Relaxed structures from a DFT study of these cases:
- Mo in place of one Si atom in the top plane of the Ni/Si-terminated NiSi(111) surface; axes b < a < c
- Mo in place of one Si atom 0.3 Å below the Ni/Si-terminated NiSi(111) surface; axes b < a < c
- Mo in place of one Si atom 2.5 Å below the Ni/Si-terminated NiSi(111) surface; axes b < a < c
- Mo in place of one Si atom 4.9 Å below the Ni/Si-terminated NiSi(111) surface; axes b < a < c

They can include metastable forms, forms that only their symmetry keeps from distorting, and reference structures, such as a clean host or a free molecule. Many lattices were held, and may come from another functional. Learned potentials proposed many of the starting structures, and made any amorphous part.

A slab (1 Mo, 36 Ni and 39 Si atoms), relaxed in rev-vdW-DF2 with the first 26 atoms held:
76
Lattice="10.154 0 0 -0.47 7.5943 0 0 0 24.3" pbc="T T F"
Si 8.977 0.833 5.5
Si 3.665 4.63 5.5
Ni 1.128 0.699 5.714
Ni 5.97 4.496 5.714
Si 5.958 2.223 5.849
Si 0.646 6.02 5.849
Si 3.379 1.497 5.925
Si 8.221 5.294 5.925
Ni 8.209 3.022 6.06
Ni 2.897 6.819 6.06
Si 0.36 2.887 6.274
Si 5.202 6.684 6.274
Ni 7.278 0.711 7.01
Ni 1.966 4.508 7.01
Ni 4.285 3.147 7.279
Ni 9.127 6.944 7.279
Si 1.049 0.97 8.015
Si 5.891 4.768 8.015
Ni 3.354 0.836 8.229
Ni 8.196 4.633 8.229
Si 5.605 1.635 8.44
Si 8.184 2.361 8.365
Si 0.293 5.432 8.44
Si 2.872 6.158 8.365
Ni 0.281 3.159 8.575
Ni 5.123 6.956 8.575
Si 2.583 3.018 8.765
Si 7.431 6.824 8.786
Ni 4.185 4.658 9.535
Ni 9.511 0.855 9.566
Ni 6.512 3.302 9.792
Ni 1.183 7.081 9.82
Si 3.236 1.125 10.54
Si 8.102 4.944 10.52
Ni 5.566 0.992 10.694
Ni 0.256 4.798 10.781
Si 0.248 2.514 10.905
Si 5.068 6.322 10.867
Si 7.816 1.778 10.969
Si 2.491 5.568 10.999
Ni 2.465 3.308 11.075
Ni 7.331 7.106 11.114
Si 4.779 3.179 11.257
Si 9.645 6.97 11.351
Ni 6.377 4.807 12.014
Ni 1.567 1.002 12.114
Ni 8.698 3.472 12.276
Ni 3.395 7.224 12.278
Si 5.509 1.327 12.941
Si 0.148 5.049 13.163
Ni 7.774 1.172 13.305
Ni 2.463 4.968 13.343
Si 9.999 1.937 13.449
Si 2.321 2.763 13.418
Si 4.692 5.69 13.429
Ni 4.654 3.44 13.533
Si 7.191 6.476 13.452
Ni 9.459 7.232 13.616
Si 6.985 3.379 13.768
Si 1.671 7.078 13.924
Ni 3.678 1.214 14.206
Ni 8.542 5 14.606
Ni 5.344 7.43 14.724
Ni 0.698 3.476 15.006
Ni 9.558 1.33 15.62
Si 7.201 1.445 15.618
Ni 4.308 4.949 15.608
Si 4.516 2.55 15.87
Ni 6.518 3.649 15.931
Si 2.054 5.112 15.901
Ni 0.508 6.892 15.918
Si 1.756 1.515 15.963
Si 8.438 6.853 16.08
Mo 3.096 7.38 16.095
Si 8.774 3.365 16.216
Si 6.299 5.908 16.17

A slab (1 Mo, 36 Ni and 39 Si atoms), relaxed in rev-vdW-DF2 with the first 26 atoms held:
76
Lattice="10.154 0 0 -0.47 7.5943 0 0 0 24.3" pbc="T T F"
Si 8.977 0.833 5.5
Si 3.665 4.63 5.5
Ni 1.128 0.699 5.714
Ni 5.97 4.496 5.714
Si 5.958 2.223 5.849
Si 0.646 6.02 5.849
Si 3.379 1.497 5.925
Si 8.221 5.294 5.925
Ni 8.209 3.022 6.06
Ni 2.897 6.819 6.06
Si 0.36 2.887 6.274
Si 5.202 6.684 6.274
Ni 7.278 0.711 7.01
Ni 1.966 4.508 7.01
Ni 4.285 3.147 7.279
Ni 9.127 6.944 7.279
Si 1.049 0.97 8.015
Si 5.891 4.768 8.015
Ni 3.354 0.836 8.229
Ni 8.196 4.633 8.229
Si 5.605 1.635 8.44
Si 8.184 2.361 8.365
Si 0.293 5.432 8.44
Si 2.872 6.158 8.365
Ni 0.281 3.159 8.575
Ni 5.123 6.956 8.575
Si 2.587 3.024 8.789
Si 7.427 6.814 8.765
Ni 9.509 0.857 9.545
Ni 4.179 4.664 9.547
Ni 6.5 3.304 9.784
Ni 1.189 7.087 9.806
Si 3.248 1.121 10.544
Si 8.082 4.918 10.535
Ni 5.575 0.993 10.721
Ni 0.239 4.795 10.73
Si 7.837 1.794 10.935
Si 0.249 2.518 10.895
Si 5.038 6.319 10.907
Si 2.478 5.573 11.026
Ni 2.477 3.312 11.12
Ni 7.301 7.099 11.062
Si 4.782 3.168 11.254
Si 9.623 6.979 11.3
Ni 6.368 4.797 12.037
Ni 1.567 1.025 12.087
Ni 8.723 3.44 12.324
Ni 3.39 7.245 12.333
Si 5.454 1.313 13.003
Si 0.14 5.114 13.056
Ni 7.734 1.135 13.187
Ni 2.485 5 13.386
Si 7.235 6.446 13.369
Si 9.992 1.877 13.477
Si 2.334 2.745 13.526
Ni 4.649 3.441 13.492
Si 4.715 5.714 13.537
Ni 9.454 7.235 13.568
Si 6.969 3.358 13.806
Si 1.651 7.155 13.837
Ni 3.716 1.263 14.448
Ni 8.538 4.949 14.565
Ni 0.503 3.618 14.735
Ni 5.654 7.472 14.774
Si 7.622 1.432 15.532
Ni 0.495 6.183 15.596
Ni 9.953 1.196 15.731
Mo 3.386 6.57 15.696
Si 8.319 6.805 15.829
Ni 4.251 3.762 15.88
Si 2.141 4.506 15.913
Ni 6.771 3.536 16.033
Si 2.021 0.613 16.147
Si 5.169 1.656 16.164
Si 5.634 5.531 16.206
Si 9.048 3.335 16.326

A slab (1 Mo, 36 Ni and 39 Si atoms), relaxed in rev-vdW-DF2 with the first 26 atoms held:
76
Lattice="10.154 0 0 -0.47 7.5943 0 0 0 24.3" pbc="T T F"
Si 8.977 0.833 5.5
Si 3.665 4.63 5.5
Ni 1.128 0.699 5.714
Ni 5.97 4.496 5.714
Si 5.958 2.223 5.849
Si 0.646 6.02 5.849
Si 3.379 1.497 5.925
Si 8.221 5.294 5.925
Ni 8.209 3.022 6.06
Ni 2.897 6.819 6.06
Si 0.36 2.887 6.274
Si 5.202 6.684 6.274
Ni 7.278 0.711 7.01
Ni 1.966 4.508 7.01
Ni 4.285 3.147 7.279
Ni 9.127 6.944 7.279
Si 1.049 0.97 8.015
Si 5.891 4.768 8.015
Ni 3.354 0.836 8.229
Ni 8.196 4.633 8.229
Si 5.605 1.635 8.44
Si 8.184 2.361 8.365
Si 0.293 5.432 8.44
Si 2.872 6.158 8.365
Ni 0.281 3.159 8.575
Ni 5.123 6.956 8.575
Si 2.584 3.022 8.778
Si 7.424 6.816 8.765
Ni 4.189 4.652 9.544
Ni 9.504 0.844 9.551
Ni 6.503 3.301 9.812
Ni 1.173 7.091 9.808
Si 3.223 1.137 10.526
Si 8.088 4.937 10.527
Ni 5.544 0.995 10.739
Ni 0.252 4.799 10.745
Si 7.797 1.759 10.938
Si 0.201 2.526 10.889
Si 2.504 5.572 10.943
Si 5.057 6.314 10.899
Ni 2.468 3.301 11.104
Ni 7.297 7.102 11.075
Si 4.789 3.181 11.289
Si 9.616 6.976 11.338
Ni 1.502 1.018 12.04
Ni 6.397 4.833 12.087
Ni 8.662 3.415 12.244
Ni 3.351 7.261 12.276
Si 0.117 5.08 13.045
Si 5.396 1.278 13.074
Ni 2.411 4.952 13.247
Ni 7.734 1.177 13.271
Si 2.356 2.673 13.433
Si 7.181 6.555 13.393
Si 9.963 1.921 13.521
Ni 4.586 3.478 13.542
Si 4.646 5.762 13.495
Ni 9.498 7.224 13.66
Si 6.878 3.259 13.788
Si 1.653 7.128 13.785
Ni 8.398 4.905 14.269
Ni 3.72 1.213 14.625
Ni 0.682 3.661 14.837
Ni 5.539 7.442 14.882
Ni 9.839 1.237 15.74
Si 7.495 1.469 15.697
Si 2.187 5.189 15.669
Ni 4.612 5.192 15.734
Si 4.643 2.939 15.889
Si 1.935 2.061 15.978
Ni 6.794 3.731 15.999
Si 6.997 6.057 15.995
Ni 1.345 7.384 15.959
Mo 9.495 5.852 16.121
Si 3.625 7.171 16.243
Si 9.064 3.355 16.309

A slab (1 Mo, 36 Ni and 39 Si atoms), relaxed in rev-vdW-DF2 with the first 26 atoms held:
76
Lattice="10.154 0 0 -0.47 7.5943 0 0 0 24.3" pbc="T T F"
Si 8.977 0.833 5.5
Si 3.665 4.63 5.5
Ni 1.128 0.699 5.714
Ni 5.97 4.496 5.714
Si 5.958 2.223 5.849
Si 0.646 6.02 5.849
Si 3.379 1.497 5.925
Si 8.221 5.294 5.925
Ni 8.209 3.022 6.06
Ni 2.897 6.819 6.06
Si 0.36 2.887 6.274
Si 5.202 6.684 6.274
Ni 7.278 0.711 7.01
Ni 1.966 4.508 7.01
Ni 4.285 3.147 7.279
Ni 9.127 6.944 7.279
Si 1.049 0.97 8.015
Si 5.891 4.768 8.015
Ni 3.354 0.836 8.229
Ni 8.196 4.633 8.229
Si 5.605 1.635 8.44
Si 8.184 2.361 8.365
Si 0.293 5.432 8.44
Si 2.872 6.158 8.365
Ni 0.281 3.159 8.575
Ni 5.123 6.956 8.575
Si 2.582 3.028 8.779
Si 7.425 6.81 8.776
Ni 9.493 0.856 9.528
Ni 4.191 4.653 9.553
Ni 6.505 3.291 9.827
Ni 1.195 7.1 9.778
Si 3.227 1.154 10.531
Si 8.085 4.904 10.552
Ni 5.545 1.014 10.735
Ni 0.253 4.768 10.716
Si 0.2 2.505 10.909
Si 2.499 5.584 10.948
Si 5.051 6.33 10.898
Si 7.808 1.763 11.007
Ni 2.459 3.316 11.103
Ni 7.297 7.096 11.085
Si 9.625 6.96 11.22
Si 4.785 3.192 11.321
Ni 1.529 1.043 12.053
Ni 6.382 4.838 12.092
Ni 8.716 3.407 12.325
Ni 3.363 7.272 12.273
Si 0.121 5.084 13.006
Si 5.447 1.289 13.072
Ni 2.42 4.99 13.246
Ni 7.776 1.182 13.347
Si 2.337 2.727 13.43
Si 7.182 6.539 13.446
Ni 9.511 7.227 13.428
Si 4.667 5.803 13.515
Ni 4.635 3.504 13.592
Si 9.97 1.879 13.799
Si 6.953 3.309 13.802
Si 1.632 7.155 13.78
Ni 8.493 4.952 14.368
Ni 3.698 1.226 14.498
Ni 0.709 3.757 14.84
Ni 5.562 7.479 14.912
Si 2.147 5.337 15.631
Mo 8.5 7.414 15.621
Ni 4.523 5.238 15.737
Si 7.496 1.649 15.9
Si 4.378 2.974 15.938
Ni 1.234 7.556 15.927
Ni 6.531 3.632 15.989
Si 2.079 2.21 16.068
Ni 10.015 1.916 16.248
Si 6.799 5.812 16.15
Si 3.564 7.277 16.209
Si 8.888 3.89 16.318

A slab (1 Mo, 36 Ni and 39 Si atoms), relaxed in rev-vdW-DF2 with the first 26 atoms held:
76
Lattice="10.154 0 0 -0.47 7.5943 0 0 0 24.3" pbc="T T F"
Si 8.977 0.833 5.5
Si 3.665 4.63 5.5
Ni 1.128 0.699 5.714
Ni 5.97 4.496 5.714
Si 5.958 2.223 5.849
Si 0.646 6.02 5.849
Si 3.379 1.497 5.925
Si 8.221 5.294 5.925
Ni 8.209 3.022 6.06
Ni 2.897 6.819 6.06
Si 0.36 2.887 6.274
Si 5.202 6.684 6.274
Ni 7.278 0.711 7.01
Ni 1.966 4.508 7.01
Ni 4.285 3.147 7.279
Ni 9.127 6.944 7.279
Si 1.049 0.97 8.015
Si 5.891 4.768 8.015
Ni 3.354 0.836 8.229
Ni 8.196 4.633 8.229
Si 5.605 1.635 8.44
Si 8.184 2.361 8.365
Si 0.293 5.432 8.44
Si 2.872 6.158 8.365
Ni 0.281 3.159 8.575
Ni 5.123 6.956 8.575
Si 2.593 3.017 8.78
Si 7.424 6.821 8.779
Ni 9.501 0.855 9.54
Ni 4.201 4.673 9.58
Ni 6.472 3.296 9.805
Ni 1.193 7.093 9.785
Si 8.057 4.932 10.519
Si 3.258 1.091 10.567
Ni 0.232 4.78 10.666
Ni 5.57 1.015 10.826
Si 7.831 1.808 10.941
Si 0.261 2.504 10.878
Si 5.044 6.352 10.938
Si 2.485 5.587 10.958
Ni 2.494 3.267 11.063
Ni 7.326 7.113 11.102
Si 9.645 6.981 11.275
Si 4.792 3.19 11.366
Ni 1.541 0.963 12.077
Ni 6.375 4.835 12.052
Ni 8.745 3.491 12.269
Ni 3.326 7.234 12.437
Si 0.228 5.123 12.915
Ni 2.568 4.799 13.1
Ni 7.744 1.175 13.202
Si 5.447 1.279 13.171
Si -0.108 1.992 13.43
Si 2.526 2.514 13.426
Si 7.273 6.474 13.428
Ni 9.446 7.312 13.51
Si 4.722 5.786 13.579
Ni 4.735 3.496 13.672
Si 7.076 3.39 13.824
Mo 1.54 6.699 14.449
Ni 8.76 5.061 14.533
Ni 0.856 3.783 14.726
Ni 3.862 1.226 14.815
Ni 5.733 7.436 14.94
Si 2.881 4.72 15.423
Ni 0.023 1.49 15.619
Si 7.801 1.456 15.577
Ni 5.053 5.138 15.878
Si 5.028 2.833 15.974
Si 9.575 6.881 15.982
Si 2.188 2.405 16.087
Ni 7.107 3.691 16.053
Si 7.232 6.016 16.062
Si 3.651 6.936 16.115
Si 9.31 3.468 16.272
Ni 2.035 0.258 16.535

A slab (1 Mo, 36 Ni and 39 Si atoms), relaxed in rev-vdW-DF2 with the first 26 atoms held:
76
Lattice="10.154 0 0 -0.47 7.5943 0 0 0 24.3" pbc="T T F"
Si 8.977 0.833 5.5
Si 3.665 4.63 5.5
Ni 1.128 0.699 5.714
Ni 5.97 4.496 5.714
Si 5.958 2.223 5.849
Si 0.646 6.02 5.849
Si 3.379 1.497 5.925
Si 8.221 5.294 5.925
Ni 8.209 3.022 6.06
Ni 2.897 6.819 6.06
Si 0.36 2.887 6.274
Si 5.202 6.684 6.274
Ni 7.278 0.711 7.01
Ni 1.966 4.508 7.01
Ni 4.285 3.147 7.279
Ni 9.127 6.944 7.279
Si 1.049 0.97 8.015
Si 5.891 4.768 8.015
Ni 3.354 0.836 8.229
Ni 8.196 4.633 8.229
Si 5.605 1.635 8.44
Si 8.184 2.361 8.365
Si 0.293 5.432 8.44
Si 2.872 6.158 8.365
Ni 0.281 3.159 8.575
Ni 5.123 6.956 8.575
Si 7.423 6.793 8.749
Si 2.575 3.013 8.757
Ni 9.48 0.824 9.47
Ni 4.16 4.627 9.539
Ni 6.528 3.289 9.818
Ni 1.128 7.107 9.846
Si 3.285 1.143 10.484
Si 8.104 4.97 10.544
Ni 5.543 0.993 10.746
Ni 0.214 4.784 10.797
Si 7.851 1.707 10.918
Si 0.23 2.425 10.879
Si 2.438 5.568 10.95
Si 4.964 6.279 10.897
Ni 7.116 7.042 10.999
Ni 2.462 3.307 11.057
Si 4.781 3.152 11.315
Mo 9.449 7.142 11.743
Ni 1.681 1.065 12.005
Ni 6.35 4.76 12.036
Ni 8.726 3.384 12.274
Ni 3.348 7.213 12.289
Ni 7.781 1.02 13.14
Si 5.438 1.222 13.083
Si 0.053 5.088 13.127
Ni 2.4 4.92 13.259
Si 2.409 2.684 13.404
Si 7.214 6.375 13.438
Si 10.009 1.717 13.485
Si 4.649 5.677 13.465
Ni 4.675 3.396 13.621
Si 7.001 3.209 13.735
Si 1.533 7.092 13.723
Ni 9.382 7.101 14.184
Ni 3.653 1.103 14.516
Ni 8.476 4.849 14.643
Ni 0.623 3.506 14.772
Ni 5.488 7.319 14.867
Si 7.499 1.281 15.59
Si 2.105 5.068 15.648
Ni 4.505 5.096 15.701
Ni 9.856 1.346 15.88
Ni 6.561 3.499 15.907
Si 1.963 2.012 15.982
Si 4.344 2.866 15.95
Ni 1.219 7.292 15.957
Si 6.81 5.803 16.059
Si 3.499 7.07 16.176
Si 8.835 3.295 16.269
Si 9.094 6.695 16.41
